Relaxed point defects in Sc6AuZn5 (Cmmm)

Each is one defect in a periodic cell, named by the atoms that it adds and removes. Nearby atoms may have rearranged, and its site needn't be the most stable one. Unless it was free, the lattice is the bulk crystal's, which may come from another functional.

One Sc vacancy (Au4Sc23Zn20), relaxed in r2SCAN:
47
Lattice="2.3647 -7.0919 6.6545 2.3647 -7.0919 -6.6545 11.8235 -7.0919 0" pbc="T T T"
Sc 11.822 -11.845 -4.968
Sc 4.73 -9.431 -4.968
Zn 14.169 -16.318 -3.433
Zn 12.067 -14.203 -3.415
Zn 4.486 -7.073 -3.415
Zn 2.384 -4.958 -3.433
Zn 9.415 -11.759 -3.306
Zn 7.138 -9.516 -3.306
Sc 11.861 -16.517 -1.673
Sc 9.518 -14.198 -1.714
Sc 11.843 -11.844 -1.715
Sc 4.71 -9.432 -1.715
Sc 7.035 -7.077 -1.714
Sc 4.692 -4.759 -1.673
Sc 7.096 -11.815 -1.623
Sc 9.457 -9.46 -1.623
Sc 2.365 -7.092 -1.567
Au 7.306 -14.244 -0.079
Au 9.247 -7.031 -0.079
Zn 9.437 -16.579 -0.006
Zn 9.515 -11.828 0.014
Zn 4.681 -11.658 0.037
Zn 11.872 -9.618 0.037
Zn 7.038 -9.447 0.014
Zn 7.116 -4.697 -0.006
Zn 14.243 -16.635 0.053
Au 11.762 -14.122 0.058
Au 4.791 -7.154 0.058
Zn 2.31 -4.64 0.053
Sc 7.07 -11.874 1.617
Sc 9.483 -9.402 1.617
Sc 11.829 -16.539 1.665
Sc 9.461 -14.193 1.742
Sc 2.365 -7.092 1.714
Sc 7.092 -7.083 1.742
Sc 4.724 -4.737 1.665
Sc 11.818 -11.797 1.755
Sc 4.735 -9.478 1.755
Zn 9.391 -11.744 3.321
Zn 7.162 -9.531 3.321
Zn 14.143 -16.482 3.37
Zn 11.902 -14.211 3.421
Zn 4.651 -7.065 3.421
Zn 2.41 -4.794 3.37
Sc 11.813 -11.765 4.957
Sc 4.74 -9.51 4.957
Sc 2.365 -7.092 5.27
